Relaxed structures from a DFT study of N on O's site in amorphous Ga2O3

They can include metastable forms and reference structures, such as a clean host or a free molecule. Learned potentials proposed many of the starting structures, and made any amorphous part.

A periodic cell (Ga72NO107, charge +1), relaxed in r2SCAN:
180
Lattice="12.9124 0 0 0 12.9124 0 0 0 12.9124" pbc="T T T"
Ga 10.218 6.562 0.06
O 4.17 6.931 0.142
O 4.632 3.155 0.172
Ga 0.306 3.359 0.743
Ga 7.883 2.045 0.757
O 0.935 1.667 0.948
O 0.314 8.913 0.863
O 7.394 10.257 0.937
Ga 8.19 11.91 0.934
O 11.358 3.459 0.968
O 7.004 0.45 1.054
O 9.224 5.142 1.073
Ga 7.412 5.113 1.329
Ga 0.931 10.569 1.299
O 2.754 10.967 1.299
O 11.42 6.321 1.461
Ga 0.355 6.484 1.486
Ga 10.915 0.326 1.578
O 0.195 12.248 1.616
O 6.929 3.356 1.706
Ga 4.134 9.796 1.684
O 9.936 11.648 1.683
Ga 3.692 12.579 1.688
O 9.384 1.503 1.757
O 1.035 4.706 1.782
O 4.462 5.075 1.766
Ga 5.029 3.257 2.036
Ga 4.701 6.998 2.114
O 5.587 8.759 2.206
O 4.791 1.333 2.278
Ga 10.641 4.672 2.3
O 3.132 8.237 2.259
O 6.785 6.402 2.434
O 5.075 11.501 2.385
Ga 0.761 0.875 2.711
Ga 6.328 0.177 2.828
Ga 6.855 9.947 2.9
O 2.57 0.26 3.032
O 11.759 1.048 3.019
O 7.71 11.718 3.082
O 0.482 7.155 3.197
O 1.034 10.117 3.229
Ga 1.776 8.444 3.44
Ga 9.469 10.986 3.38
Ga 9.048 1.931 3.546
O 9.513 3.693 3.519
Ga 0.817 4.349 3.626
O 8.617 9.362 3.608
O 1.233 2.554 3.728
O 11.96 4.898 3.704
O 7.281 1.543 3.833
O 4.235 3.304 3.797
Ga 3.803 1.441 3.974
O 9.776 6.334 4.044
O 4.637 6.52 4.008
Ga 6.464 6.399 4.242
Ga 11.754 6.775 4.154
O 11.107 8.539 4.409
Ga 3.768 4.961 4.524
Ga 1.522 11.349 4.508
O 10.894 11.338 4.492
O 0.587 0.003 4.62
O 5.333 0.248 4.563
O 1.962 5.279 4.747
O 6.035 10.16 4.721
Ga 11.595 0.276 4.796
Ga 9.221 7.987 4.79
O 9.814 0.912 4.871
Ga 9.031 4.829 4.865
O 3.225 10.741 4.967
O 7.196 4.928 5.076
O 7.313 7.683 5.249
Ga 4.876 11.509 5.153
O 2.207 8.116 5.253
Ga 1.225 1.782 5.446
Ga 11.701 9.931 5.433
O 2.971 1.087 5.583
Ga 6.679 1.303 5.599
O 12.288 1.88 5.729
O 0.506 10.489 5.848
O 12.467 6.499 5.936
O 4.725 4.95 6.14
Ga 6.46 9.034 6.145
O 7.849 2.723 6.243
Ga 1.371 6.762 6.194
Ga 3.135 9.359 6.267
Ga 6.26 3.886 6.446
O 5.319 2.235 6.526
O 9.872 4.555 6.498
O 9.738 7.397 6.527
O 7.692 0.04 6.569
Ga 9.447 0.545 6.634
O 4.732 8.618 6.846
O 1.836 2.877 6.858
O 11.034 12.527 6.9
O 5.084 11.845 7.01
Ga 11.192 5.732 7.057
Ga 3.544 1.964 7.205
O 7.601 10.054 7.188
Ga 11.817 2.538 7.311
O 11.646 9.467 7.274
O 2.231 5.703 7.454
Ga 0.613 9.962 7.644
Ga 6.822 11.685 7.594
O 10.023 2.017 7.72
Ga 8.757 3.561 7.655
O 12.316 4.268 7.68
O 2.527 10.409 7.671
Ga 4.021 5.315 7.772
O 1.24 8.165 7.769
Ga 10.451 8.247 7.949
Ga 1.238 4.221 7.985
N 7.062 4.504 8.152
O 3.146 0.506 8.355
O 3.891 3.598 8.442
Ga 3.835 11.467 8.483
Ga 11.897 12.659 8.511
O 12.515 1.536 8.713
O 10.836 6.483 8.725
O 6.822 8.155 8.689
Ga 6.867 6.302 8.798
O 4.983 6.461 8.786
Ga 4.921 8.48 8.787
O 0.133 11.282 8.986
Ga 7.856 9.704 9.183
O 5.102 10.264 9.182
O 7.606 11.664 9.234
O 9.603 8.981 9.334
O 9.38 3.771 9.439
O 6.51 3.908 9.413
Ga 1.692 7.736 9.504
O 1.489 3.371 9.595
Ga 10.067 1.789 9.68
O 8.287 1.343 9.772
O 1.085 6.081 9.85
O 10.639 12.892 9.841
Ga 9.819 5.521 9.943
Ga 2.506 0.556 10.101
O 3.435 8.174 10.095
Ga 3.293 3.501 10.152
O 8.104 6.241 10.195
O 3.169 11.764 10.312
Ga 0.105 2.459 10.472
Ga 7.522 2.834 10.557
O 0.656 8.911 10.588
Ga 0.033 10.646 10.743
O 3.634 1.855 10.786
Ga 7.389 12.771 10.759
O 11.211 2.546 10.938
O 0.93 0.883 11.021
O 8.202 9.863 11.085
Ga 9.849 9.008 11.244
O 11.122 10.513 11.313
O 6.418 1.495 11.387
O 3.292 4.876 11.369
Ga 1.42 5.311 11.428
O 6.125 8.214 11.457
Ga 10.443 12.203 11.541
O 10.499 5.247 11.612
O 6.112 11.598 11.573
Ga 4.27 8.154 11.748
Ga 4.282 11.453 11.721
Ga 7.34 6.869 11.783
O 11.17 7.835 11.838
O 0.524 3.772 11.895
O 8.729 12.483 12.089
Ga 4.785 1.586 12.214
O 8.599 2.918 12.174
Ga 0.015 8.178 12.165
Ga 6.714 9.896 12.183
O 0.839 11.347 12.194
Ga 10.371 3.543 12.305
O 8.791 7.658 12.542
O 6.515 5.414 12.578
O 0.933 6.616 12.646
O 4.455 9.817 12.605
O 11.429 0.362 12.702
O 3.936 0.056 12.792
Ga 0.418 0.164 12.758
Ga 4.559 5.085 12.802

A periodic cell (Ga72NO107, charge +1), relaxed in HSE06:
180
Lattice="12.9124 0 0 0 12.9124 0 0 0 12.9124" pbc="T T T"
Ga 10.217 6.564 0.055
O 4.176 6.934 0.139
O 4.677 3.156 0.154
Ga 0.283 3.363 0.736
Ga 7.904 2.067 0.788
O 0.902 1.674 0.939
O 0.313 8.945 0.861
O 7.406 10.264 0.938
Ga 8.196 11.915 0.938
O 11.34 3.48 0.955
O 7.036 0.467 1.055
O 9.213 5.161 1.079
Ga 7.404 5.131 1.327
Ga 0.941 10.583 1.308
O 2.758 10.984 1.336
O 11.409 6.321 1.457
Ga 0.338 6.455 1.501
Ga 10.917 0.327 1.58
O 0.204 12.254 1.611
O 6.941 3.376 1.716
Ga 4.127 9.797 1.679
O 9.937 11.657 1.691
Ga 3.712 12.591 1.682
O 9.401 1.517 1.777
O 1.015 4.69 1.791
O 4.466 5.071 1.75
Ga 5.041 3.262 2.024
Ga 4.702 6.998 2.109
O 5.582 8.773 2.206
O 4.831 1.345 2.272
Ga 10.628 4.683 2.3
O 3.139 8.238 2.271
O 6.765 6.405 2.437
O 5.09 11.516 2.377
Ga 0.769 0.879 2.699
Ga 6.342 0.185 2.826
Ga 6.848 9.961 2.895
O 2.59 0.335 2.983
O 11.766 1.033 3.019
O 7.715 11.721 3.075
O 0.471 7.157 3.196
O 1.039 10.104 3.235
Ga 1.773 8.431 3.439
Ga 9.468 10.984 3.378
O 9.515 3.703 3.532
Ga 9.064 1.939 3.566
Ga 0.804 4.348 3.636
O 8.61 9.372 3.611
O 1.2 2.555 3.738
O 11.953 4.914 3.7
O 7.303 1.533 3.844
O 4.224 3.309 3.777
Ga 3.821 1.452 3.957
O 9.772 6.344 4.046
O 4.628 6.503 3.998
Ga 6.45 6.396 4.244
Ga 11.745 6.782 4.165
O 11.102 8.541 4.418
Ga 3.756 4.953 4.521
Ga 1.503 11.315 4.527
O 10.882 11.338 4.504
O 5.342 0.258 4.559
O 0.606 12.897 4.592
O 1.956 5.273 4.745
O 6.026 10.182 4.714
Ga 11.606 0.265 4.781
Ga 9.206 7.993 4.784
O 9.834 0.92 4.885
Ga 9.028 4.845 4.869
O 3.22 10.753 4.974
O 7.197 4.941 5.089
O 7.29 7.695 5.226
Ga 4.87 11.528 5.153
O 2.193 8.122 5.264
Ga 1.241 1.756 5.432
Ga 11.681 9.929 5.449
O 2.988 1.084 5.564
Ga 6.688 1.302 5.604
O 12.313 1.818 5.753
O 0.484 10.486 5.86
O 12.458 6.5 5.95
O 4.717 4.934 6.135
Ga 6.449 9.047 6.121
O 7.844 2.728 6.247
Ga 1.357 6.783 6.226
Ga 3.14 9.365 6.262
O 5.325 2.235 6.527
Ga 6.262 3.888 6.455
O 9.865 4.566 6.499
O 9.696 7.427 6.516
O 7.696 0.043 6.581
Ga 9.453 0.532 6.638
O 4.733 8.63 6.838
O 1.849 2.841 6.851
O 11.018 12.503 6.926
O 5.085 11.853 7.006
Ga 11.216 5.689 7.067
Ga 3.555 1.946 7.196
O 7.579 10.045 7.19
Ga 11.821 2.5 7.313
O 11.648 9.446 7.277
O 2.215 5.687 7.451
O 12.333 4.232 7.649
Ga 0.608 9.954 7.65
Ga 6.817 11.68 7.594
O 10.025 2.011 7.717
Ga 8.758 3.562 7.651
O 2.52 10.411 7.661
Ga 4.01 5.309 7.76
O 1.246 8.166 7.79
Ga 10.441 8.23 7.932
Ga 1.254 4.182 7.957
N 7.06 4.493 8.166
O 3.15 0.505 8.358
O 3.871 3.603 8.444
Ga 3.826 11.472 8.476
Ga 11.89 12.642 8.524
O 12.503 1.521 8.726
O 10.817 6.462 8.704
O 6.814 8.152 8.72
Ga 6.854 6.298 8.796
O 4.978 6.464 8.75
Ga 4.924 8.489 8.778
O 0.125 11.265 8.991
Ga 7.866 9.695 9.177
O 5.086 10.271 9.161
O 7.596 11.65 9.232
O 9.607 8.961 9.325
O 9.386 3.766 9.426
O 6.528 3.889 9.398
Ga 1.707 7.75 9.528
O 1.472 3.385 9.593
Ga 10.078 1.784 9.677
O 8.307 1.33 9.782
Ga 9.798 5.514 9.934
O 1.099 6.109 9.884
O 10.646 12.891 9.857
Ga 2.512 0.559 10.105
O 3.459 8.168 10.097
Ga 3.274 3.508 10.152
O 8.088 6.232 10.191
O 3.186 11.778 10.312
Ga 0.105 2.465 10.478
Ga 7.515 2.804 10.549
O 0.679 8.916 10.617
O 3.618 1.868 10.789
Ga 0.043 10.643 10.752
Ga 7.392 12.753 10.756
O 11.209 2.552 10.936
O 0.937 0.897 11.022
O 8.227 9.857 11.073
Ga 9.871 9.004 11.229
O 6.398 1.463 11.334
O 11.132 10.511 11.306
O 3.284 4.866 11.382
Ga 1.422 5.324 11.448
O 6.134 8.234 11.494
Ga 10.443 12.192 11.545
O 10.471 5.251 11.604
O 6.12 11.571 11.571
Ga 4.292 11.448 11.719
Ga 7.346 6.879 11.778
O 11.182 7.835 11.843
Ga 4.28 8.167 11.757
O 0.521 3.784 11.896
O 8.729 12.458 12.086
Ga 4.79 1.588 12.196
O 8.585 2.914 12.174
Ga 0.022 8.18 12.185
Ga 6.758 9.898 12.181
O 0.845 11.366 12.187
Ga 10.357 3.548 12.292
O 8.802 7.661 12.524
O 6.517 5.436 12.579
O 4.403 9.821 12.608
O 11.424 0.35 12.706
O 0.928 6.618 12.676
O 3.962 0.054 12.787
Ga 0.411 0.169 12.754
Ga 4.567 5.089 12.796

A periodic cell (Ga72NO107, net moment 1 μB), relaxed in r2SCAN:
180
Lattice="12.9124 0 0 0 12.9124 0 0 0 12.9124" pbc="T T T"
Ga 10.256 6.55 0.041
O 4.158 6.933 0.215
O 4.48 3.161 0.293
Ga 7.789 1.926 0.647
Ga 0.335 3.32 0.703
O 0.434 8.828 0.773
O 11.376 3.397 0.944
O 0.962 1.636 0.974
O 7.424 10.226 0.982
Ga 8.227 11.865 0.99
O 9.25 5.164 1.088
O 7.012 0.324 1.186
Ga 0.927 10.531 1.26
O 2.741 10.952 1.295
Ga 7.445 5.062 1.377
O 11.491 6.275 1.405
Ga 0.441 6.447 1.369
Ga 10.907 0.314 1.571
O 0.195 12.218 1.596
O 9.344 1.442 1.709
O 6.928 3.291 1.678
O 1.081 4.66 1.729
Ga 4.144 9.814 1.714
O 9.953 11.614 1.742
Ga 3.676 12.554 1.714
O 4.473 5.084 1.881
Ga 5.054 3.21 2.076
Ga 4.734 7.035 2.123
Ga 10.671 4.617 2.243
O 5.615 8.762 2.197
O 4.783 1.267 2.305
O 3.155 8.267 2.275
O 6.838 6.423 2.42
O 5.046 11.456 2.423
Ga 0.744 0.822 2.73
Ga 6.316 0.101 2.908
O 11.75 1.005 3.029
Ga 6.864 9.914 2.96
O 2.553 0.195 3.08
O 0.512 7.117 3.118
O 0.991 10.111 3.211
O 7.711 11.654 3.198
Ga 1.764 8.455 3.411
Ga 9.473 10.954 3.446
Ga 9.003 1.886 3.489
O 9.536 3.636 3.457
Ga 0.802 4.273 3.532
O 8.623 9.312 3.647
O 1.219 2.505 3.726
O 11.966 4.858 3.651
O 4.264 3.246 3.798
O 7.247 1.51 3.874
Ga 3.793 1.387 4
O 9.788 6.323 4.016
O 4.679 6.596 4.01
Ga 11.764 6.754 4.057
Ga 6.509 6.424 4.216
Ga 3.846 4.969 4.341
O 11.127 8.512 4.379
Ga 1.514 11.329 4.512
O 5.298 0.182 4.614
O 2.019 5.217 4.567
O 10.89 11.297 4.557
O 0.567 12.897 4.656
Ga 11.575 0.256 4.831
O 9.79 0.902 4.846
Ga 9.069 4.785 4.789
Ga 9.24 7.952 4.809
O 5.999 10.11 4.763
O 7.214 4.841 4.852
O 3.175 10.654 5.011
O 2.174 8.069 5.206
Ga 4.81 11.436 5.226
O 7.314 7.642 5.328
Ga 1.196 1.803 5.481
Ga 11.72 9.863 5.453
O 2.947 1.136 5.611
Ga 6.642 1.278 5.641
O 12.258 1.886 5.748
Ga 1.425 6.524 5.847
O 12.491 6.457 5.844
O 0.5 10.456 5.855
O 4.707 4.969 6.015
Ga 6.386 8.989 6.189
O 7.849 2.696 6.261
Ga 6.269 3.938 6.283
O 9.931 4.523 6.409
Ga 2.931 9.295 6.433
O 5.313 2.3 6.491
O 9.806 7.38 6.52
O 7.682 0.04 6.61
Ga 9.414 0.634 6.624
O 1.787 2.948 6.871
O 4.638 8.655 6.921
O 10.98 12.572 6.914
Ga 11.206 5.74 7.01
O 5.093 11.874 7.049
Ga 3.516 2.081 7.201
O 7.535 10.005 7.243
Ga 11.832 2.568 7.345
O 2.193 5.743 7.316
O 11.673 9.415 7.309
Ga 8.731 3.662 7.593
Ga 3.979 5.381 7.623
O 2.468 10.688 7.632
Ga 6.824 11.672 7.63
O 12.316 4.302 7.69
N 7.207 4.899 7.675
Ga 0.605 10.076 7.698
O 10.006 2.071 7.759
O 1.499 8.391 7.766
Ga 10.447 8.223 7.988
Ga 1.256 4.298 8.085
O 3.192 0.649 8.37
O 3.856 3.689 8.37
Ga 3.811 11.588 8.507
Ga 11.82 12.715 8.536
O 12.565 1.521 8.694
O 10.787 6.437 8.712
O 4.88 6.455 8.763
O 6.733 8.153 8.814
Ga 4.873 8.543 8.842
Ga 6.744 6.266 8.877
O 0.02 11.317 9.029
Ga 7.818 9.677 9.236
O 5.023 10.333 9.252
O 7.61 11.65 9.272
O 9.149 3.788 9.437
O 9.563 8.939 9.363
Ga 1.756 7.779 9.475
Ga 9.875 1.846 9.691
O 1.469 3.488 9.689
O 1.168 6.104 9.725
O 10.513 0.044 9.833
O 8.074 1.4 9.864
Ga 9.733 5.511 9.933
Ga 2.608 0.795 10.119
Ga 4.297 3.666 10.143
O 6.112 4.003 10.15
O 8.029 6.225 10.228
O 3.457 8.207 10.172
O 3.186 11.942 10.324
Ga 0.095 2.474 10.422
O 0.632 8.901 10.529
O 3.917 1.953 10.736
O 11.158 2.572 10.832
Ga 7.381 2.898 10.775
Ga 12.901 10.62 10.762
Ga 7.407 12.742 10.819
O 1.009 0.964 11.054
O 8.184 9.872 11.129
Ga 1.554 5.063 11.163
O 3.458 4.87 11.318
Ga 9.833 8.996 11.278
O 11.079 10.53 11.313
Ga 10.443 12.237 11.533
O 10.469 5.242 11.578
O 6.128 8.203 11.56
O 6.112 11.63 11.618
Ga 4.27 11.478 11.698
Ga 7.333 6.846 11.849
O 11.198 7.841 11.835
Ga 4.276 8.154 11.82
O 6.541 1.531 11.872
O 0.431 3.765 11.882
Ga 0.086 8.049 12.082
O 8.744 12.491 12.143
O 8.654 2.942 12.209
Ga 6.696 9.903 12.24
O 0.827 11.335 12.183
Ga 4.757 1.598 12.344
Ga 10.418 3.53 12.27
O 0.989 6.473 12.496
O 8.824 7.649 12.527
O 4.478 9.852 12.616
Ga 0.454 0.165 12.745
O 11.451 0.371 12.692
O 6.503 5.426 12.686
O 3.884 0.059 12.818
Ga 4.538 5.088 12.884

A periodic cell (Ga72NO107, net moment 1 μB), relaxed in HSE06:
180
Lattice="12.9124 0 0 0 12.9124 0 0 0 12.9124" pbc="T T T"
Ga 10.257 6.552 0.031
O 4.168 6.935 0.203
O 4.521 3.157 0.27
Ga 7.819 1.936 0.689
Ga 0.315 3.325 0.696
O 0.422 8.864 0.774
O 11.36 3.419 0.93
O 0.928 1.643 0.968
O 7.434 10.227 0.986
Ga 8.237 11.863 1.001
O 9.24 5.177 1.089
O 7.044 0.335 1.191
Ga 0.93 10.546 1.27
O 2.74 10.966 1.34
Ga 7.436 5.079 1.367
O 11.477 6.276 1.402
Ga 0.423 6.42 1.381
Ga 10.922 0.296 1.579
O 0.191 12.225 1.597
O 9.367 1.439 1.733
O 6.938 3.306 1.678
O 1.06 4.645 1.741
Ga 4.138 9.814 1.712
Ga 3.693 12.561 1.714
O 4.488 5.081 1.847
O 9.959 11.608 1.753
Ga 5.062 3.219 2.059
Ga 4.733 7.031 2.111
Ga 10.657 4.626 2.239
O 5.606 8.771 2.207
O 4.821 1.279 2.301
O 3.158 8.264 2.279
O 6.824 6.427 2.418
O 5.059 11.465 2.416
Ga 0.751 0.826 2.724
Ga 6.329 0.108 2.907
O 2.571 0.27 3.036
O 11.755 0.988 3.036
Ga 6.857 9.923 2.958
O 0.502 7.116 3.114
O 0.991 10.098 3.219
O 7.719 11.652 3.189
Ga 1.762 8.444 3.406
Ga 9.474 10.943 3.448
Ga 9.027 1.882 3.511
O 9.537 3.638 3.463
Ga 0.784 4.272 3.543
O 11.955 4.872 3.645
O 1.185 2.509 3.74
O 8.615 9.317 3.656
O 4.249 3.257 3.774
O 7.273 1.496 3.885
Ga 3.812 1.4 3.986
O 9.781 6.329 4.016
O 4.669 6.57 3.994
Ga 11.756 6.761 4.061
Ga 6.496 6.427 4.211
Ga 3.833 4.96 4.356
O 11.12 8.513 4.388
Ga 1.497 11.293 4.533
O 5.306 0.19 4.607
O 2.006 5.215 4.573
O 10.879 11.292 4.572
O 0.587 12.877 4.632
Ga 11.588 0.242 4.823
Ga 9.06 4.793 4.782
Ga 9.228 7.952 4.807
O 5.994 10.132 4.758
O 9.81 0.902 4.868
O 7.208 4.856 4.854
O 3.172 10.662 5.015
O 2.161 8.07 5.213
Ga 4.804 11.454 5.224
O 7.294 7.653 5.316
Ga 1.21 1.776 5.472
Ga 11.703 9.857 5.471
O 2.964 1.136 5.595
Ga 6.653 1.278 5.646
O 12.281 1.825 5.773
O 12.485 6.458 5.845
Ga 1.419 6.523 5.852
O 0.481 10.449 5.867
O 4.696 4.961 6.022
Ga 6.38 9.008 6.172
O 7.834 2.711 6.262
Ga 6.268 3.943 6.279
O 9.919 4.53 6.399
Ga 2.931 9.298 6.435
O 5.316 2.303 6.482
O 9.792 7.391 6.514
O 7.684 0.047 6.63
Ga 9.426 0.597 6.635
O 1.799 2.916 6.862
O 4.64 8.67 6.914
O 10.977 12.541 6.942
Ga 11.209 5.721 7.003
O 5.092 11.894 7.039
Ga 3.528 2.065 7.195
O 7.519 10.01 7.245
Ga 11.824 2.539 7.342
O 2.177 5.724 7.319
O 11.678 9.398 7.316
Ga 8.733 3.659 7.582
O 12.319 4.276 7.644
Ga 3.967 5.37 7.631
O 2.462 10.701 7.617
Ga 6.811 11.674 7.639
O 10.004 2.054 7.749
N 7.208 4.907 7.67
Ga 0.605 10.074 7.705
O 1.521 8.409 7.787
Ga 1.254 4.257 8.046
Ga 10.448 8.21 7.981
O 3.193 0.648 8.375
O 3.847 3.681 8.374
Ga 3.802 11.6 8.494
Ga 11.82 12.708 8.553
O 12.551 1.519 8.706
O 10.78 6.422 8.693
O 4.887 6.461 8.732
O 6.729 8.171 8.836
Ga 4.879 8.566 8.832
Ga 6.744 6.29 8.855
O 0.021 11.31 9.037
Ga 7.832 9.685 9.233
O 5.018 10.355 9.217
O 7.598 11.648 9.279
O 9.175 3.788 9.406
O 9.568 8.929 9.354
Ga 1.777 7.808 9.5
Ga 9.88 1.851 9.686
O 1.431 3.525 9.68
O 10.519 0.05 9.846
O 1.173 6.156 9.765
O 8.091 1.394 9.875
Ga 9.72 5.505 9.918
Ga 2.605 0.781 10.125
Ga 4.288 3.653 10.148
O 6.098 3.96 10.173
O 8.017 6.221 10.21
O 3.491 8.213 10.169
O 3.198 11.943 10.325
Ga 0.09 2.486 10.427
O 0.662 8.919 10.564
O 3.89 1.95 10.745
O 11.152 2.577 10.838
Ga 7.353 2.85 10.793
Ga 0.002 10.626 10.776
Ga 7.402 12.736 10.836
O 1.007 0.978 11.05
O 8.214 9.87 11.119
Ga 1.551 5.077 11.161
O 3.453 4.86 11.318
Ga 9.857 8.994 11.264
O 11.092 10.533 11.306
Ga 10.439 12.23 11.534
O 10.438 5.242 11.57
O 6.141 8.225 11.588
O 6.114 11.593 11.617
Ga 4.274 11.468 11.702
O 6.527 1.468 11.842
Ga 7.342 6.855 11.832
O 11.211 7.841 11.835
Ga 4.289 8.169 11.826
O 0.44 3.774 11.882
Ga 0.095 8.055 12.102
O 8.744 12.466 12.148
O 8.636 2.926 12.216
Ga 6.741 9.903 12.238
O 0.837 11.361 12.182
Ga 4.757 1.588 12.334
Ga 10.396 3.535 12.263
O 0.983 6.478 12.526
O 8.836 7.649 12.504
O 4.427 9.852 12.625
Ga 0.444 0.176 12.742
O 11.445 0.356 12.698
O 6.51 5.447 12.676
O 3.9 0.048 12.82
Ga 4.551 5.092 12.864

A periodic cell (Ga72NO107, charge -1), relaxed in r2SCAN:
180
Lattice="12.9124 0 0 0 12.9124 0 0 0 12.9124" pbc="T T T"
Ga 10.25 6.556 0.043
O 4.16 6.926 0.216
O 4.482 3.145 0.288
Ga 7.785 1.911 0.623
Ga 0.335 3.318 0.706
O 0.432 8.832 0.777
O 0.959 1.634 0.98
O 11.379 3.409 0.95
O 7.427 10.217 0.976
Ga 8.232 11.853 0.983
O 9.252 5.166 1.084
O 7.019 0.31 1.193
Ga 0.929 10.528 1.266
O 2.741 10.947 1.288
Ga 7.447 5.063 1.377
O 11.482 6.29 1.417
Ga 0.434 6.451 1.373
Ga 10.907 0.314 1.586
O 0.207 12.213 1.593
O 9.35 1.447 1.682
O 6.932 3.284 1.654
O 1.081 4.663 1.73
Ga 4.147 9.809 1.712
Ga 3.671 12.55 1.713
O 9.943 11.62 1.767
O 4.5 5.076 1.861
Ga 5.061 3.205 2.068
Ga 4.758 7.024 2.115
O 5.622 8.759 2.187
O 4.776 1.256 2.303
Ga 10.662 4.624 2.251
O 3.164 8.265 2.282
O 6.852 6.426 2.423
O 5.036 11.45 2.425
Ga 0.738 0.82 2.741
Ga 6.31 0.09 2.909
O 11.765 0.986 3.041
Ga 6.87 9.894 2.973
O 2.545 0.182 3.09
O 0.518 7.119 3.12
O 1.001 10.113 3.217
O 7.692 11.641 3.214
Ga 1.773 8.454 3.418
Ga 8.991 1.897 3.452
O 9.542 3.637 3.455
Ga 0.802 4.268 3.533
Ga 9.459 10.977 3.482
O 11.972 4.859 3.648
O 1.233 2.503 3.727
O 8.628 9.315 3.659
O 7.231 1.524 3.843
O 4.243 3.244 3.778
Ga 3.793 1.384 3.996
O 9.775 6.296 4.026
O 4.689 6.574 3.996
Ga 11.765 6.742 4.062
Ga 6.519 6.363 4.218
Ga 3.837 4.962 4.34
O 11.128 8.493 4.361
Ga 1.515 11.337 4.522
O 5.292 0.177 4.618
O 2.011 5.216 4.573
O 10.9 11.281 4.569
O 0.567 12.905 4.7
O 9.78 0.877 4.766
O 7.184 4.716 4.754
Ga 9.053 4.752 4.819
Ga 9.232 7.932 4.802
O 5.991 10.081 4.767
Ga 11.559 0.257 4.896
O 3.176 10.658 5.023
O 2.181 8.065 5.213
Ga 4.822 11.425 5.236
O 7.309 7.611 5.306
Ga 11.72 9.838 5.442
Ga 1.202 1.816 5.493
O 2.966 1.162 5.618
Ga 6.65 1.304 5.616
O 12.264 1.941 5.739
O 12.495 6.46 5.847
Ga 1.428 6.522 5.858
O 0.499 10.441 5.85
O 4.667 4.987 6.017
Ga 6.386 8.953 6.196
O 8.056 2.536 6.271
Ga 6.262 4.031 6.324
O 9.972 4.494 6.403
Ga 2.933 9.294 6.442
O 7.677 0.009 6.527
O 5.368 2.353 6.465
O 9.819 7.382 6.508
Ga 9.313 0.903 6.556
O 1.807 2.965 6.878
O 4.633 8.64 6.925
O 10.916 12.717 6.869
Ga 11.201 5.738 7.008
O 5.11 11.826 7.064
Ga 3.545 2.101 7.204
O 7.549 9.984 7.224
O 2.196 5.757 7.337
O 11.665 9.413 7.302
Ga 11.851 2.594 7.357
Ga 8.686 3.725 7.631
N 7.242 4.886 7.616
Ga 3.983 5.387 7.645
O 2.464 10.689 7.637
Ga 6.877 11.673 7.581
O 12.337 4.327 7.71
Ga 0.595 10.08 7.695
O 10.062 2.154 7.827
O 1.487 8.394 7.77
Ga 10.437 8.219 7.985
Ga 1.264 4.309 8.1
O 3.226 0.653 8.361
O 3.882 3.685 8.381
Ga 3.835 11.55 8.516
Ga 11.779 12.747 8.486
O 12.606 1.52 8.685
O 10.777 6.434 8.713
Ga 6.792 6.2 8.777
O 4.9 6.45 8.77
O 6.749 8.127 8.779
Ga 4.888 8.486 8.852
O 12.892 11.334 8.999
Ga 7.8 9.658 9.221
O 4.995 10.273 9.293
O 7.585 11.635 9.259
O 9.565 8.951 9.356
O 9.117 3.783 9.519
Ga 1.74 7.775 9.477
Ga 9.873 1.868 9.707
O 1.486 3.489 9.698
O 1.139 6.105 9.736
O 10.518 0.061 9.833
O 8.071 1.392 9.852
Ga 9.725 5.512 9.947
Ga 2.608 0.783 10.1
Ga 4.276 3.653 10.17
O 8.032 6.24 10.202
O 3.437 8.168 10.182
O 3.187 11.933 10.315
Ga 0.107 2.467 10.418
O 6.049 4.002 10.36
O 0.617 8.913 10.521
O 3.902 1.933 10.743
Ga 12.883 10.637 10.738
O 11.177 2.568 10.846
Ga 7.396 2.909 10.757
Ga 7.402 12.739 10.808
O 1.018 0.959 11.057
O 8.175 9.866 11.115
Ga 1.543 5.071 11.176
O 3.433 4.871 11.333
Ga 9.823 8.996 11.269
O 11.069 10.535 11.307
O 6.118 8.205 11.543
Ga 10.444 12.246 11.525
O 10.487 5.25 11.587
O 6.111 11.62 11.614
Ga 4.27 11.466 11.692
Ga 7.327 6.845 11.809
O 11.194 7.854 11.843
Ga 4.269 8.146 11.819
O 6.559 1.498 11.869
O 0.435 3.762 11.886
Ga 0.08 8.065 12.082
O 8.742 12.478 12.136
O 8.666 2.928 12.204
Ga 6.695 9.896 12.234
O 0.816 11.334 12.166
Ga 4.774 1.587 12.333
Ga 10.422 3.534 12.273
O 0.974 6.484 12.5
O 8.817 7.647 12.51
O 4.471 9.844 12.617
Ga 0.455 0.162 12.745
O 11.452 0.362 12.703
O 6.51 5.459 12.704
O 3.893 0.048 12.817
Ga 4.564 5.078 12.863
